Relaxed structures from a DFT study of these cases:
- H in place of one Al atom in the top plane of the Al/Ni-terminated NiAl(110) surface; H sits at the side of the vacancy
- H in place of one Al atom 2.1 Å below the Al/Ni-terminated NiAl(110) surface; H sits at the side of the vacancy
- H in place of one Al atom 4.2 Å below the Al/Ni-terminated NiAl(110) surface; H sits at the side of the vacancy

They can include metastable forms, forms that only their symmetry keeps from distorting, and reference structures, such as a clean host or a free molecule. Many lattices were held, and may come from another functional. Learned potentials proposed many of the starting structures, and made any amorphous part.

A slab (35 Al, 1 H and 36 Ni atoms), relaxed in rev-vdW-DF2 with the first 24 atoms held:
72
Lattice="8.6358 0 0 -2.8786 8.1419 0 0 0 23.7" pbc="T T F"
Ni 0 0 5.5
Al 6.237 0.678 5.5
Ni 3.838 1.357 5.5
Al 1.439 2.035 5.5
Ni -0.96 2.714 5.5
Al 5.277 3.392 5.5
Ni 2.879 4.071 5.5
Al 0.48 4.75 5.5
Ni -1.919 5.428 5.5
Al 4.318 6.106 5.5
Ni 1.919 6.785 5.5
Al -0.48 7.463 5.5
Al 4.318 0 7.535
Ni 1.919 0.678 7.535
Al -0.48 1.357 7.535
Ni 5.757 2.035 7.535
Al 3.358 2.714 7.535
Ni 0.959 3.392 7.535
Al -1.439 4.071 7.535
Ni 4.798 4.75 7.535
Al 2.399 5.428 7.535
Ni 0 6.106 7.535
Al -2.399 6.785 7.535
Ni 3.838 7.463 7.535
Ni 0.004 0.003 9.556
Al 6.233 0.676 9.568
Ni 3.835 1.354 9.571
Al 1.437 2.04 9.569
Ni 7.67 2.715 9.563
Al 5.271 3.389 9.566
Ni 2.875 4.071 9.57
Al 0.478 4.75 9.568
Ni 6.711 5.422 9.559
Al 4.313 6.108 9.565
Ni 1.917 6.785 9.57
Al -0.479 7.458 9.569
Ni 1.915 0.676 11.591
Al 8.149 1.353 11.589
Ni 5.74 2.027 11.605
Al 3.348 2.725 11.611
Ni 0.947 3.405 11.613
Al 7.186 4.068 11.597
Ni 4.785 4.752 11.594
Al 2.39 5.427 11.609
Ni -0.007 6.088 11.619
Al 6.23 6.785 11.583
Ni 3.832 7.457 11.609
Al 1.438 8.126 11.612
Al 6.234 0.673 13.639
Ni 3.838 1.362 13.605
Al 1.438 2.026 13.609
Ni 7.67 2.707 13.595
Al 5.275 3.401 13.634
Ni 6.708 5.445 13.597
Al 4.296 6.096 13.64
Al -0.476 7.477 13.612
Ni 5.757 8.127 13.605
Ni 2.868 4.088 13.652
Al 0.491 4.75 13.684
Ni 1.921 6.759 13.665
Ni 0.966 3.289 15.541
Ni -0.046 6.184 15.541
Ni 1.94 0.695 15.56
Ni 5.769 2.044 15.564
Ni 4.852 4.762 15.581
Ni 3.878 7.482 15.584
Al -0.476 1.353 15.748
Al 3.379 2.745 15.734
Al -1.417 4.076 15.723
Al -2.36 6.81 15.741
Al 1.467 8.14 15.736
H 4.554 6.186 16.475

A slab (35 Al, 1 H and 36 Ni atoms), relaxed in rev-vdW-DF2 with the first 24 atoms held:
72
Lattice="8.6358 0 0 -2.8786 8.1419 0 0 0 23.7" pbc="T T F"
Ni 0 0 5.5
Al 6.237 0.678 5.5
Ni 3.838 1.357 5.5
Al 1.439 2.035 5.5
Ni -0.96 2.714 5.5
Al 5.277 3.392 5.5
Ni 2.879 4.071 5.5
Al 0.48 4.75 5.5
Ni -1.919 5.428 5.5
Al 4.318 6.106 5.5
Ni 1.919 6.785 5.5
Al -0.48 7.463 5.5
Al 4.318 0 7.535
Ni 1.919 0.678 7.535
Al -0.48 1.357 7.535
Ni 5.757 2.035 7.535
Al 3.358 2.714 7.535
Ni 0.959 3.392 7.535
Al -1.439 4.071 7.535
Ni 4.798 4.75 7.535
Al 2.399 5.428 7.535
Ni 0 6.106 7.535
Al -2.399 6.785 7.535
Ni 3.838 7.463 7.535
Al 6.237 0.674 9.566
Ni 3.837 1.361 9.57
Al 1.436 2.04 9.569
Ni 7.669 2.72 9.557
Al 5.271 3.399 9.57
Ni 2.871 4.072 9.564
Al 0.479 4.749 9.564
Ni 6.715 5.427 9.566
Al 4.318 6.102 9.571
Ni 1.921 6.778 9.566
Al -0.477 7.461 9.566
Ni -2.876 8.137 9.564
Ni 1.925 0.683 11.588
Al 8.153 1.362 11.578
Ni 5.743 2.035 11.585
Al 3.353 2.729 11.616
Ni 0.95 3.413 11.61
Al 7.194 4.073 11.604
Ni 4.801 4.762 11.628
Al 2.405 5.421 11.611
Ni 0.014 6.089 11.599
Al -2.394 6.781 11.603
Ni 3.846 7.447 11.611
Al 1.441 8.131 11.598
Ni -0.003 0.016 13.592
Al 6.233 0.691 13.597
Ni 3.827 1.331 13.622
Al 1.434 2.043 13.599
Ni 7.671 2.707 13.603
Al 5.28 3.375 13.624
Ni -1.89 5.436 13.638
Ni 1.928 6.784 13.619
Al -0.486 7.47 13.601
Ni 2.874 4.082 13.673
Al 0.505 4.764 13.696
Al 4.296 6.094 13.688
Ni 1.866 0.709 15.521
Ni 0.939 3.291 15.548
Ni 3.826 7.581 15.525
Ni 5.722 1.993 15.569
Ni 4.84 4.652 15.551
Ni -0.145 6.172 15.575
Al 3.34 2.697 15.747
Al 6.155 6.786 15.719
Al 1.422 8.07 15.739
Al 8.129 1.365 15.772
Al 7.185 4.042 15.752
H 0.686 6.754 16.784

A slab (35 Al, 1 H and 36 Ni atoms), relaxed in rev-vdW-DF2 with the first 24 atoms held:
72
Lattice="8.6358 0 0 -2.8786 8.1419 0 0 0 23.7" pbc="T T F"
Ni 0 0 5.5
Al 6.237 0.678 5.5
Ni 3.838 1.357 5.5
Al 1.439 2.035 5.5
Ni -0.96 2.714 5.5
Al 5.277 3.392 5.5
Ni 2.879 4.071 5.5
Al 0.48 4.75 5.5
Ni -1.919 5.428 5.5
Al 4.318 6.106 5.5
Ni 1.919 6.785 5.5
Al -0.48 7.463 5.5
Al 4.318 0 7.535
Ni 1.919 0.678 7.535
Al -0.48 1.357 7.535
Ni 5.757 2.035 7.535
Al 3.358 2.714 7.535
Ni 0.959 3.392 7.535
Al -1.439 4.071 7.535
Ni 4.798 4.75 7.535
Al 2.399 5.428 7.535
Ni 0 6.106 7.535
Al -2.399 6.785 7.535
Ni 3.838 7.463 7.535
Al 6.232 0.688 9.574
Ni 3.833 1.36 9.563
Al 1.438 2.035 9.566
Ni -0.961 2.719 9.56
Al 5.277 3.392 9.568
Ni 2.88 4.067 9.561
Al 0.48 4.749 9.566
Ni -1.915 5.423 9.563
Al 4.322 6.098 9.573
Ni 1.924 6.787 9.564
Al -0.48 7.464 9.567
Ni 5.751 8.141 9.564
Al 4.316 0.009 11.595
Ni 1.908 0.683 11.6
Al 8.147 1.365 11.594
Ni 5.75 2.05 11.609
Al 3.379 2.721 11.61
Ni 0.959 3.393 11.593
Al 7.173 4.062 11.614
Ni 4.804 4.735 11.606
Al 2.408 5.421 11.595
Ni 0.011 6.102 11.599
Al 6.239 6.777 11.594
Ni 3.839 7.465 11.593
Al 6.229 0.702 13.602
Ni 3.831 1.367 13.601
Al 1.423 2.04 13.628
Ni 7.667 2.731 13.604
Ni 2.894 4.055 13.602
Al 0.497 4.747 13.624
Ni -1.915 5.414 13.6
Al 4.326 6.086 13.6
Ni 1.921 6.79 13.602
Al -0.482 7.462 13.62
Ni 5.754 8.14 13.601
H 4.897 3.26 14.612
Ni 5.706 2.122 15.433
Ni 4.81 4.651 15.432
Ni 0.007 6.114 15.546
Ni 3.828 7.459 15.514
Ni 1.894 0.662 15.55
Ni 0.949 3.393 15.562
Al 4.322 0.019 15.719
Al 8.117 1.361 15.716
Al -1.428 4.082 15.716
Al 2.413 5.42 15.725
Al 6.213 6.756 15.714
Al 3.298 2.687 15.777

A slab (35 Al, 1 H and 36 Ni atoms), relaxed in rev-vdW-DF2 with the first 24 atoms held:
72
Lattice="8.6358 0 0 -2.8786 8.1419 0 0 0 23.7" pbc="T T F"
Ni 0 0 5.5
Al 6.237 0.678 5.5
Ni 3.838 1.357 5.5
Al 1.439 2.035 5.5
Ni -0.96 2.714 5.5
Al 5.277 3.392 5.5
Ni 2.879 4.071 5.5
Al 0.48 4.75 5.5
Ni -1.919 5.428 5.5
Al 4.318 6.106 5.5
Ni 1.919 6.785 5.5
Al -0.48 7.463 5.5
Al 4.318 0 7.535
Ni 1.919 0.678 7.535
Al -0.48 1.357 7.535
Ni 5.757 2.035 7.535
Al 3.358 2.714 7.535
Ni 0.959 3.392 7.535
Al -1.439 4.071 7.535
Ni 4.798 4.75 7.535
Al 2.399 5.428 7.535
Ni 0 6.106 7.535
Al -2.399 6.785 7.535
Ni 3.838 7.463 7.535
Al 6.234 0.687 9.569
Ni 3.834 1.356 9.556
Al 1.437 2.036 9.568
Ni -0.96 2.72 9.555
Al 5.277 3.397 9.571
Ni 2.88 4.069 9.562
Al 0.482 4.75 9.57
Ni -1.911 5.427 9.561
Al 4.325 6.093 9.581
Ni 1.927 6.788 9.563
Al -0.48 7.464 9.569
Ni 5.75 8.137 9.567
Al 4.312 0.01 11.594
Ni 1.901 0.678 11.606
Al 8.149 1.374 11.594
Ni 5.753 2.049 11.594
Al 3.375 2.7 11.594
Ni 0.977 3.402 11.608
Al 7.184 4.061 11.605
Ni 4.804 4.714 11.637
Al 2.406 5.43 11.595
Ni 0.002 6.105 11.606
Al 6.233 6.773 11.598
Ni 3.835 7.47 11.592
Ni -0.004 0.014 13.603
Al 6.217 0.732 13.598
Ni 3.825 1.368 13.608
Al 1.417 2.043 13.636
Ni 7.649 2.745 13.611
Ni 2.931 4.031 13.594
Al 0.5 4.754 13.632
Ni -1.906 5.405 13.599
Al 4.314 6.149 13.605
Ni 1.918 6.802 13.604
Al -0.486 7.464 13.628
H 4.57 4.157 13.809
Ni 4.841 4.605 15.358
Ni 5.732 2.104 15.454
Ni 3.824 7.495 15.512
Ni 1.895 0.664 15.557
Ni 0.964 3.403 15.566
Ni 0.011 6.119 15.553
Al 4.324 0.026 15.729
Al 8.13 1.373 15.731
Al 3.34 2.69 15.749
Al -1.428 4.077 15.723
Al 2.428 5.429 15.718
Al 6.208 6.75 15.703

A slab (35 Al, 1 H and 36 Ni atoms), relaxed in rev-vdW-DF2 with the first 24 atoms held:
72
Lattice="8.6358 0 0 -2.8786 8.1419 0 0 0 23.7" pbc="T T F"
Ni 0 0 5.5
Al 6.237 0.678 5.5
Ni 3.838 1.357 5.5
Al 1.439 2.035 5.5
Ni -0.96 2.714 5.5
Al 5.277 3.392 5.5
Ni 2.879 4.071 5.5
Al 0.48 4.75 5.5
Ni -1.919 5.428 5.5
Al 4.318 6.106 5.5
Ni 1.919 6.785 5.5
Al -0.48 7.463 5.5
Al 4.318 0 7.535
Ni 1.919 0.678 7.535
Al -0.48 1.357 7.535
Ni 5.757 2.035 7.535
Al 3.358 2.714 7.535
Ni 0.959 3.392 7.535
Al -1.439 4.071 7.535
Ni 4.798 4.75 7.535
Al 2.399 5.428 7.535
Ni 0 6.106 7.535
Al -2.399 6.785 7.535
Ni 3.838 7.463 7.535
Ni -0.96 2.714 9.547
Ni 8.633 0.004 9.553
Al 6.23 0.681 9.56
Ni 3.835 1.363 9.561
Al 1.471 2.047 9.594
Al 5.246 3.381 9.595
Ni 2.881 4.065 9.561
Al 0.486 4.747 9.559
Ni -1.917 5.424 9.552
Al 4.315 6.102 9.56
Ni 1.919 6.785 9.557
Al -0.478 7.468 9.56
Al 4.307 0.028 11.57
Ni 1.909 0.662 11.582
Al -0.48 1.361 11.578
Ni 5.774 2.027 11.583
Ni 0.944 3.401 11.583
Al -1.437 4.067 11.578
Ni 4.81 4.768 11.582
Al 2.41 5.4 11.57
Ni 0.005 6.108 11.588
Al -2.398 6.785 11.578
Ni 3.835 7.463 11.589
H 3.393 2.726 12.748
Al 6.23 0.681 13.613
Ni 3.833 1.383 13.552
Al 1.439 2.033 13.586
Ni -0.958 2.714 13.597
Al 5.283 3.397 13.589
Ni 2.887 4.047 13.552
Al 0.489 4.748 13.613
Ni -1.912 5.433 13.593
Al 4.316 6.098 13.613
Ni 1.921 6.786 13.587
Al -0.474 7.474 13.612
Ni 5.754 8.139 13.594
Ni 1.915 0.695 15.533
Ni 5.754 2.054 15.533
Ni 0.967 3.375 15.532
Ni 4.806 4.735 15.534
Ni 0.006 6.112 15.533
Ni 3.835 7.46 15.534
Al 4.315 0.015 15.718
Al 8.149 1.354 15.734
Al -1.428 4.075 15.734
Al 2.404 5.415 15.718
Al -2.397 6.786 15.731
Al 3.359 2.715 15.763

A slab (35 Al, 1 H and 36 Ni atoms), relaxed in rev-vdW-DF2 with the first 24 atoms held:
72
Lattice="8.6358 0 0 -2.8786 8.1419 0 0 0 23.7" pbc="T T F"
Ni 0 0 5.5
Al 6.237 0.678 5.5
Ni 3.838 1.357 5.5
Al 1.439 2.035 5.5
Ni -0.96 2.714 5.5
Al 5.277 3.392 5.5
Ni 2.879 4.071 5.5
Al 0.48 4.75 5.5
Ni -1.919 5.428 5.5
Al 4.318 6.106 5.5
Ni 1.919 6.785 5.5
Al -0.48 7.463 5.5
Al 4.318 0 7.535
Ni 1.919 0.678 7.535
Al -0.48 1.357 7.535
Ni 5.757 2.035 7.535
Al 3.358 2.714 7.535
Ni 0.959 3.392 7.535
Al -1.439 4.071 7.535
Ni 4.798 4.75 7.535
Al 2.399 5.428 7.535
Ni 0 6.106 7.535
Al -2.399 6.785 7.535
Ni 3.838 7.463 7.535
Ni 2.876 4.072 9.545
Ni 8.631 0 9.56
Al 6.23 0.68 9.566
Ni 3.835 1.36 9.561
Al 1.47 2.047 9.589
Ni 7.673 2.714 9.555
Al 5.251 3.377 9.577
Al 0.483 4.747 9.559
Ni 6.712 5.421 9.563
Al 4.316 6.098 9.568
Ni 1.916 6.789 9.557
Al -0.481 7.468 9.561
Al 4.313 0.045 11.58
Ni 1.926 0.684 11.581
Al -0.476 1.36 11.579
Ni 5.772 2.046 11.587
Ni 0.957 3.394 11.58
Al -1.426 4.072 11.586
Ni 4.772 4.696 11.601
Al 2.395 5.417 11.563
Ni 0.004 6.114 11.588
Al -2.394 6.785 11.585
Ni 3.842 7.452 11.595
H 3.845 3.495 12.281
Ni 2.925 4.039 13.527
Ni 0.021 0.014 13.593
Al 6.25 0.69 13.612
Ni 3.859 1.381 13.583
Al 1.484 2.044 13.573
Ni -0.926 2.716 13.598
Al 5.331 3.393 13.64
Al 0.515 4.754 13.606
Ni -1.893 5.441 13.6
Al 4.343 6.118 13.624
Ni 1.948 6.787 13.58
Al -0.451 7.482 13.608
Ni 1.942 0.706 15.529
Ni 1.001 3.387 15.518
Ni 4.838 4.763 15.545
Ni 0.037 6.121 15.526
Ni 3.861 7.478 15.541
Ni 5.793 2.042 15.554
Al 4.338 0.019 15.704
Al -0.449 1.365 15.737
Al 3.391 2.731 15.729
Al -1.395 4.082 15.74
Al 2.432 5.424 15.709
Al -2.364 6.803 15.735
